Relaxed structures from a DFT study of these cases:
- aniline adsorbed on α-cristobalite SiO2(101) with 4.9 NH2 per nm²
- the reaction NH2* + aniline → NHPh* + NH3 on α-cristobalite SiO2(101) with 4.9 NH2 per nm²
- the reaction aniline → NHPh* + H* (by N-H scission, opening one of the surface's Si-O bonds) on α-cristobalite SiO2(101) with 4.9 NH2 per nm²

They can include metastable forms and reference structures, such as a clean host or a free molecule. Learned potentials proposed many of the starting structures, and made any amorphous part.

A slab (H24N8O56Si32), relaxed in r2SCAN+rVV10 with the first 40 atoms held:
120
Lattice="12.8567 0 0 -2.0524 12.6918 0 0 0 30" pbc="T T F"
H 7.08 2.814 6
H 3.353 5.987 6
H -0.375 9.16 6
H 8.755 12.333 6
H 1.73 0.184 6.474
H 10.859 3.357 6.474
H 7.132 6.53 6.474
H 3.405 9.703 6.474
O 5.86 1.102 7.332
O 2.133 4.275 7.332
O 11.262 7.448 7.332
O 7.535 10.621 7.332
Si 6.589 2.542 7.355
Si 2.862 5.715 7.355
Si -0.866 8.888 7.355
Si 8.264 12.061 7.355
Si 2.254 0.295 7.843
O 9.267 0.518 7.774
Si 11.383 3.467 7.843
O 5.539 3.691 7.774
Si 7.656 6.64 7.843
O 1.812 6.864 7.774
Si 3.929 9.813 7.843
O 10.941 10.037 7.774
O 0 2.816 7.898
O 9.129 5.989 7.898
O 5.402 9.162 7.898
O 1.675 12.335 7.898
Si 5.232 0.017 8.345
O 2.383 1.84 8.29
Si 1.505 3.19 8.345
O 11.512 5.013 8.29
Si 10.634 6.363 8.345
O 7.785 8.186 8.29
Si 6.907 9.536 8.345
O 4.058 11.358 8.29
O 7.806 2.577 8.414
O 4.078 5.75 8.414
O 0.351 8.923 8.414
O 9.481 12.096 8.414
Si 5.376 4.895 8.845
Si 10.776 11.236 8.844
Si 9.106 1.719 8.854
O 10.409 2.675 8.865
O 6.682 5.846 8.865
Si 1.648 8.065 8.851
O 2.953 9.02 8.865
O -0.774 12.188 8.866
O 5.253 0.643 9.835
O 1.549 3.81 9.836
O 10.669 7 9.823
O 6.946 10.173 9.824
O 5.163 4.326 10.338
O 1.447 7.497 10.348
O 10.542 10.636 10.324
O 8.93 1.155 10.361
Si 4.661 0.388 11.31
O 0.205 2.144 11.335
Si 0.937 3.586 11.311
O 9.291 5.364 11.338
Si 10.071 6.782 11.301
O 5.552 8.535 11.325
Si 6.344 9.944 11.297
O 1.828 11.665 11.329
O -0.078 4.788 11.647
O 9.048 7.985 11.634
O 5.328 11.152 11.638
O 3.641 1.577 11.705
Si 5.74 4.513 11.836
Si -1.716 10.815 11.812
Si 9.469 1.342 11.877
O 7.207 3.856 11.949
Si 2.011 7.643 11.857
O -0.249 10.147 11.896
O 3.49 7.009 11.967
O 10.941 0.706 12.058
O -1.566 12.377 12.193
O 9.561 2.894 12.312
O 5.866 6.064 12.275
O 2.13 9.199 12.308
O 5.849 0.417 12.405
Si 12.486 1.054 12.388
O 2.128 3.62 12.418
Si 8.716 4.274 12.387
O 11.272 6.822 12.38
Si 5.004 7.432 12.376
O 7.534 9.965 12.389
Si 1.251 10.554 12.356
Si 3.444 2.758 12.794
O 4.731 3.74 12.838
Si -0.307 5.916 12.806
Si 8.848 9.104 12.796
Si 5.123 12.264 12.802
O 8.466 0.548 12.875
O 1.02 6.856 12.857
O 10.155 10.067 12.858
N 8.881 4.937 13.948
N 5.208 8.084 13.941
N 1.37 11.199 13.943
N -0.211 1.673 13.971
H 8.686 5.927 14.068
H 5.005 9.072 14.068
H 0.846 12.054 14.095
H 0.739 1.696 14.327
N 3.167 2.025 14.326
N -0.644 5.266 14.336
N 8.594 8.375 14.31
N 4.874 11.524 14.318
H 11.219 5.086 14.458
H 3.904 1.392 14.612
H -0.142 4.422 14.581
H 7.631 8.304 14.617
H 3.912 11.45 14.624
H 12.022 1.304 14.674
H 8.535 4.414 14.738
H 4.85 7.556 14.724
H 1.151 10.551 14.688
H 3.001 2.67 15.088
H 9.235 8.528 15.071
H 5.5 11.72 15.082

A slab (C6H28N8O56Si32), relaxed in r2SCAN+rVV10 with the first 40 atoms held:
130
Lattice="12.8567 0 0 -2.0524 12.6918 0 0 0 30" pbc="T T F"
H 7.08 2.814 6
H 3.353 5.987 6
H -0.375 9.16 6
H 8.755 12.333 6
H 1.73 0.184 6.474
H 10.859 3.357 6.474
H 7.132 6.53 6.474
H 3.405 9.703 6.474
O 5.86 1.102 7.332
O 2.133 4.275 7.332
O 11.262 7.448 7.332
O 7.535 10.621 7.332
Si 6.589 2.542 7.355
Si 2.862 5.715 7.355
Si -0.866 8.888 7.355
Si 8.264 12.061 7.355
Si 2.254 0.295 7.843
O 9.267 0.518 7.774
Si 11.383 3.467 7.843
O 5.539 3.691 7.774
Si 7.656 6.64 7.843
O 1.812 6.864 7.774
Si 3.929 9.813 7.843
O 10.941 10.037 7.774
O 0 2.816 7.898
O 9.129 5.989 7.898
O 5.402 9.162 7.898
O 1.675 12.335 7.898
Si 5.232 0.017 8.345
O 2.383 1.84 8.29
Si 1.505 3.19 8.345
O 11.512 5.013 8.29
Si 10.634 6.363 8.345
O 7.785 8.186 8.29
Si 6.907 9.536 8.345
O 4.058 11.358 8.29
O 7.806 2.577 8.414
O 4.078 5.75 8.414
O 0.351 8.923 8.414
O 9.481 12.096 8.414
Si 5.378 4.893 8.849
Si 1.65 8.067 8.846
Si 10.777 11.238 8.848
Si 9.103 1.719 8.852
O 10.408 2.673 8.865
O 6.681 5.848 8.865
O 2.954 9.021 8.865
O -0.773 12.189 8.865
O 5.273 0.642 9.831
O 1.533 3.81 9.838
O 10.666 6.992 9.827
O 6.944 10.168 9.825
O 5.182 4.324 10.346
O 1.454 7.497 10.345
O 10.556 10.653 10.336
O 8.889 1.159 10.352
Si 4.677 0.393 11.304
O 0.164 2.129 11.307
Si 0.93 3.55 11.313
O 9.28 5.334 11.326
Si 10.053 6.755 11.295
O 5.562 8.518 11.329
Si 6.347 9.932 11.3
O 1.833 11.675 11.318
O 9.034 7.954 11.643
O 5.324 11.131 11.646
O 3.667 1.592 11.676
O -0.078 4.757 11.69
Si 2.026 7.667 11.846
Si -1.707 10.816 11.831
Si 9.465 1.316 11.856
Si 5.737 4.498 11.855
O -0.237 10.153 11.912
O 10.938 0.678 11.953
O 7.205 3.842 12
O 3.491 7.01 11.983
O -1.563 12.372 12.246
O 9.575 2.866 12.313
O 5.863 6.05 12.294
O 2.144 9.216 12.297
O 5.86 0.41 12.405
Si 12.459 1.033 12.38
O 2.117 3.576 12.416
Si 8.729 4.247 12.393
O 11.252 6.772 12.381
Si 5.012 7.425 12.388
O 7.544 9.954 12.385
Si 1.265 10.575 12.36
Si 3.439 2.73 12.805
O 4.717 3.732 12.849
Si -0.287 5.933 12.79
O 1.014 6.889 12.844
Si 8.852 9.087 12.797
Si 5.128 12.25 12.807
O 8.477 0.526 12.868
O 10.165 10.036 12.854
N 5.216 8.082 13.95
N 1.407 11.226 13.937
N 12.542 1.546 13.993
N 8.96 4.913 13.952
H 8.765 5.904 14.073
H 5.027 9.073 14.076
H 0.978 12.136 14.074
N 3.169 1.97 14.315
H 12.049 2.383 14.269
N 8.612 8.348 14.314
N 4.883 11.515 14.324
H 0.595 1.528 14.435
N -0.625 5.32 14.353
H 11.24 5.136 14.492
H 2.043 5.594 14.561
H 7.641 8.255 14.592
H 3.921 11.437 14.629
H 3.978 1.505 14.71
H 8.59 4.397 14.739
H 4.862 7.56 14.739
H 1.135 10.618 14.698
H 2.76 2.562 15.03
H 9.191 8.631 15.088
H 5.507 11.723 15.087
C 0.194 4.82 15.353
C 1.581 5.033 15.363
H 11.418 3.902 16.408
C -0.368 4.085 16.409
C 2.359 4.535 16.399
H 3.428 4.721 16.386
C 0.421 3.583 17.431
C 1.795 3.804 17.44
H -0.042 3.015 18.23
H 2.411 3.417 18.242

A slab (H24N8O56Si32), relaxed in r2SCAN+rVV10 with the first 40 atoms held:
120
Lattice="12.8567 0 0 -2.0524 12.6918 0 0 0 30" pbc="T T F"
H 7.08 2.814 6
H 3.353 5.987 6
H -0.375 9.16 6
H 8.755 12.333 6
H 1.73 0.184 6.474
H 10.859 3.357 6.474
H 7.132 6.53 6.474
H 3.405 9.703 6.474
O 5.86 1.102 7.332
O 2.133 4.275 7.332
O 11.262 7.448 7.332
O 7.535 10.621 7.332
Si 6.589 2.542 7.355
Si 2.862 5.715 7.355
Si -0.866 8.888 7.355
Si 8.264 12.061 7.355
Si 2.254 0.295 7.843
O 9.267 0.518 7.774
Si 11.383 3.467 7.843
O 5.539 3.691 7.774
Si 7.656 6.64 7.843
O 1.812 6.864 7.774
Si 3.929 9.813 7.843
O 10.941 10.037 7.774
O 0 2.816 7.898
O 9.129 5.989 7.898
O 5.402 9.162 7.898
O 1.675 12.335 7.898
Si 5.232 0.017 8.345
O 2.383 1.84 8.29
Si 1.505 3.19 8.345
O 11.512 5.013 8.29
Si 10.634 6.363 8.345
O 7.785 8.186 8.29
Si 6.907 9.536 8.345
O 4.058 11.358 8.29
O 7.806 2.577 8.414
O 4.078 5.75 8.414
O 0.351 8.923 8.414
O 9.481 12.096 8.414
Si 9.103 1.719 8.852
O 10.408 2.673 8.865
Si 5.376 4.892 8.852
O 6.681 5.846 8.865
Si 1.649 8.065 8.852
O 2.954 9.019 8.865
Si 10.778 11.238 8.852
O -0.774 12.191 8.865
O 5.265 0.653 9.824
O 1.538 3.827 9.824
O 10.669 6.999 9.824
O 6.941 10.172 9.824
O 8.899 1.155 10.352
O 5.172 4.327 10.352
O 1.445 7.501 10.352
O 10.573 10.674 10.352
Si 4.662 0.424 11.297
O 0.156 2.178 11.328
Si 0.934 3.597 11.296
O 9.286 5.351 11.328
Si 10.064 6.77 11.296
O 5.558 8.524 11.329
Si 6.337 9.943 11.297
O 1.831 11.697 11.329
O 3.64 1.625 11.639
O -0.089 4.798 11.638
O 9.042 7.972 11.636
O 5.315 11.144 11.638
Si 9.463 1.326 11.859
Si 5.736 4.498 11.859
Si 2.008 7.672 11.86
Si -1.719 10.845 11.859
O 10.936 0.683 11.984
O 7.209 3.855 11.984
O 3.482 7.029 11.983
O -0.246 10.201 11.983
O 9.572 2.879 12.3
O 5.845 6.051 12.3
O 2.117 9.224 12.301
O -1.61 12.397 12.301
O 5.859 0.447 12.382
Si 12.457 1.087 12.387
O 2.132 3.621 12.381
Si 8.73 4.26 12.387
O 11.261 6.793 12.381
Si 5.002 7.433 12.387
O 7.534 9.965 12.382
Si 1.274 10.606 12.387
Si 3.437 2.752 12.793
Si -0.29 5.924 12.793
Si 8.84 9.096 12.793
Si 5.113 12.27 12.793
O 8.471 0.537 12.871
O 4.743 3.71 12.87
O 1.016 6.882 12.87
O 10.145 10.056 12.871
N -0.184 1.747 13.948
N 8.944 4.921 13.948
N 5.219 8.091 13.949
N 1.488 11.265 13.949
H -0.373 2.739 14.071
H 8.758 5.913 14.07
H 5.03 9.083 14.073
H 1.298 12.256 14.072
N 3.183 2.009 14.307
N -0.544 5.179 14.306
N 8.589 8.348 14.305
N 4.86 11.525 14.307
H 2.208 1.912 14.573
H 11.338 5.082 14.571
H 7.615 8.253 14.572
H 3.886 11.428 14.573
H 12.308 1.229 14.734
H 8.578 4.403 14.734
H 4.857 7.571 14.735
H 1.124 10.746 14.734
H 3.755 2.286 15.089
H 0.025 5.461 15.089
H 9.159 8.63 15.086
H 5.431 11.803 15.089

A slab (C6H31N9O56Si32), relaxed in r2SCAN+rVV10 with the first 40 atoms held:
134
Lattice="12.8567 0 0 -2.0524 12.6918 0 0 0 30" pbc="T T F"
H 7.08 2.814 6
H 3.353 5.987 6
H -0.375 9.16 6
H 8.755 12.333 6
H 1.73 0.184 6.474
H 10.859 3.357 6.474
H 7.132 6.53 6.474
H 3.405 9.703 6.474
O 5.86 1.102 7.332
O 2.133 4.275 7.332
O 11.262 7.448 7.332
O 7.535 10.621 7.332
Si 6.589 2.542 7.355
Si 2.862 5.715 7.355
Si -0.866 8.888 7.355
Si 8.264 12.061 7.355
Si 2.254 0.294 7.843
O 9.266 0.518 7.774
Si 11.383 3.467 7.843
O 5.539 3.691 7.774
Si 7.656 6.64 7.843
O 1.812 6.864 7.774
Si 3.929 9.813 7.843
O 10.942 10.037 7.774
O 0 2.816 7.898
O 9.129 5.989 7.898
O 5.402 9.162 7.898
O 1.675 12.335 7.898
Si 5.232 0.017 8.345
O 2.383 1.84 8.29
Si 1.505 3.19 8.345
O 11.512 5.013 8.29
Si 10.634 6.363 8.345
O 7.785 8.186 8.29
Si 6.907 9.536 8.345
O 4.058 11.358 8.29
O 7.806 2.577 8.414
O 4.078 5.75 8.414
O 0.351 8.923 8.414
O 9.48 12.096 8.414
Si 5.379 4.895 8.844
Si 1.65 8.065 8.846
Si 10.779 11.238 8.849
Si 9.104 1.718 8.85
O 10.409 2.671 8.867
O 6.682 5.847 8.864
O 2.953 9.022 8.865
O -0.774 12.193 8.867
O 5.138 0.682 9.83
O 1.576 3.857 9.808
O 10.676 6.946 9.847
O 6.982 10.149 9.834
O 8.898 1.132 10.342
O 5.196 4.319 10.341
O 1.452 7.476 10.332
O 10.589 10.651 10.342
O 5.695 8.345 11.244
O 0.399 2.118 11.335
Si 0.951 3.638 11.275
O 9.322 5.219 11.329
Si 10.09 6.648 11.318
Si 6.452 9.771 11.305
Si 4.822 0.295 11.368
O 2.033 11.548 11.361
O -0.245 4.7 11.548
O 9.056 7.829 11.681
O 11.09 0.696 11.758
Si 9.574 1.228 11.809
Si 5.777 4.452 11.84
Si 2.041 7.548 11.834
Si -1.64 10.772 11.828
O 5.376 10.857 11.782
O 3.533 6.917 11.883
O -0.148 10.158 11.872
O 7.219 3.738 11.98
O 6.221 0.329 12.153
O 3.922 1.34 12.237
Si 12.575 1.036 12.321
H 2.962 4.097 12.277
O 5.927 5.982 12.323
Si 5.044 7.335 12.328
O -1.538 12.314 12.312
O 9.566 2.749 12.363
O 2.02 3.952 12.433
Si 8.747 4.146 12.401
O 11.259 6.697 12.431
O 2.168 9.079 12.355
O 7.646 9.838 12.386
Si 1.361 10.481 12.377
O 8.749 0.271 12.826
O 4.687 3.755 12.81
Si -0.29 5.792 12.768
O 1.038 6.728 12.792
Si 8.951 8.983 12.817
O 10.273 9.923 12.836
Si 5.32 12.113 12.797
Si 4.364 2.303 13.503
N -0.197 1.674 13.897
N 5.172 8.044 13.879
H 6.625 2.12 13.967
H -0.398 2.665 14.018
N 8.92 4.823 13.953
H 4.836 8.997 13.958
N 1.514 11.113 13.962
H 8.751 5.818 14.069
H 1.12 12.032 14.126
H 2.14 1.959 14.213
N -0.487 5.038 14.273
N 5.742 1.99 14.442
N 8.715 8.309 14.361
N 4.911 11.692 14.392
N 3.026 2.308 14.569
H 3.981 11.327 14.558
H 12.25 1.141 14.651
H 8.567 4.313 14.75
H 11.441 5.007 14.67
H 4.806 7.5 14.65
H 7.759 8.237 14.682
H 1.245 10.501 14.721
H 5.794 1.124 14.961
H 0.247 5.022 14.964
H 5.596 11.322 15.031
H 9.356 8.508 15.11
H 4.725 4.212 15.451
C 2.839 3.186 15.639
C 3.793 4.15 15.998
H 0.917 2.375 16.131
C 1.655 3.124 16.389
C 3.56 5.012 17.06
H 4.319 5.741 17.322
C 1.428 3.998 17.442
C 2.377 4.954 17.788
H 0.503 3.923 18.003
H 2.202 5.632 18.615
